Relaxed structures from a DFT study of the reaction NH2* + H* → NH3(g) (recombinative desorption) at two neighbouring top atoms (In-NH2 and Ga-H) on otherwise H-covered GaN(0001)

They can include metastable forms and reference structures, such as a clean host or a free molecule. Learned potentials proposed many of the starting structures, and made any amorphous part.

A slab (B3F9Ga47H19InN49), relaxed in r2SCAN+rVV10 with the first 45 atoms held:
128
Lattice="11.0051 0 0 -5.5026 9.5307 0 0 0 25" pbc="T T F"
F 3.091 1.156 6
F 8.459 2.099 6
F -0.544 3.099 6
F -2.412 4.332 6
F 2.956 5.276 6
F 4.958 6.276 6
F 3.091 7.509 6
F -2.546 8.453 6
F -0.544 9.453 6
B 3.668 0 6.457
B -1.834 3.177 6.457
B 3.668 6.354 6.457
H 9.171 0 6.987
H 0.917 1.588 6.987
H 6.42 1.588 6.987
H 3.668 3.177 6.987
H 0.917 4.765 6.987
H 6.42 4.765 6.987
H -1.834 6.354 6.987
H -4.585 7.942 6.987
H 0.917 7.942 6.987
N 3.668 0 7.997
N 9.171 0 7.997
N 0.917 1.588 7.997
N 6.42 1.588 7.997
N -1.834 3.177 7.997
N 3.668 3.177 7.997
N 0.917 4.765 7.997
N 6.42 4.765 7.997
N -1.834 6.354 7.997
N 3.668 6.354 7.997
N -4.585 7.942 7.997
N 0.917 7.942 7.997
Ga 1.834 0 8.635
Ga 7.337 0 8.635
Ga -0.917 1.588 8.635
Ga 4.586 1.588 8.635
Ga 1.834 3.177 8.635
Ga 7.337 3.177 8.635
Ga -0.917 4.765 8.635
Ga 4.585 4.765 8.635
Ga -3.668 6.354 8.635
Ga 1.834 6.354 8.635
Ga -0.917 7.942 8.635
Ga 4.585 7.942 8.635
N -0.916 1.586 10.579
N 4.587 1.595 10.579
N 1.833 3.177 10.568
N 7.335 3.187 10.576
N -0.914 4.776 10.583
N 4.586 4.762 10.584
N -3.666 6.354 10.571
N 1.831 6.356 10.587
N -0.915 7.934 10.572
N 4.59 7.939 10.582
N -3.678 9.529 10.572
N 1.835 9.521 10.56
Ga 0.919 1.584 11.226
Ga 6.431 1.587 11.202
Ga -1.831 3.183 11.219
Ga 3.666 3.179 11.233
Ga 0.917 4.766 11.228
Ga 6.416 4.772 11.232
Ga -1.834 6.362 11.241
Ga 3.668 6.352 11.235
Ga -4.581 7.943 11.234
Ga 0.907 7.942 11.236
Ga -1.839 9.522 11.208
Ga 3.668 9.525 11.215
N 6.455 1.579 13.121
N -1.844 9.518 13.145
N 3.665 9.52 13.147
N 0.919 1.585 13.16
N -1.829 3.189 13.185
N 3.658 3.172 13.179
N 0.92 4.762 13.167
N 6.41 4.776 13.177
N 3.669 6.349 13.213
N -1.838 6.371 13.182
N -4.573 7.941 13.17
N 0.897 7.948 13.176
Ga 4.619 1.566 13.74
Ga 1.837 0.003 13.835
Ga 10.093 1.56 13.778
Ga 1.817 3.168 13.846
Ga 7.31 3.176 13.782
Ga 4.591 4.731 13.834
Ga -0.904 4.805 13.807
Ga 1.797 6.361 13.809
Ga 4.611 7.969 13.803
Ga 1.839 9.523 13.832
Ga -3.667 6.359 13.863
Ga -0.931 7.96 13.872
N 4.729 1.486 15.609
N 10.046 1.558 15.73
N 7.321 3.194 15.742
N 1.865 9.496 15.744
N 1.821 0.018 15.768
N 1.707 3.162 15.767
N -0.916 4.808 15.778
N 4.614 4.79 15.847
N -3.664 6.362 15.78
N 1.8 6.358 15.772
N -0.939 7.96 15.829
N 4.612 7.973 15.765
Ga -1.832 3.19 16.016
Ga 3.655 6.391 16.052
Ga 3.666 0.067 16.365
Ga 6.479 1.545 16.427
Ga 0.84 1.565 16.485
Ga 0.901 4.764 16.52
Ga 6.472 4.798 16.532
Ga -1.859 6.381 16.542
Ga -4.557 7.945 16.511
Ga 0.907 7.974 16.52
Ga 3.642 9.52 16.512
In 3.65 3.009 16.593
N 3.548 1.231 18.023
H 0.742 1.59 18.039
H 6.414 1.62 17.988
H 9.181 0.006 18.061
H 6.435 4.7 18.084
H 0.985 4.764 18.075
H -1.849 6.328 18.094
H -4.574 7.963 18.066
H 0.946 7.965 18.074
H 2.745 1.119 18.636
H 4.391 1.193 18.592
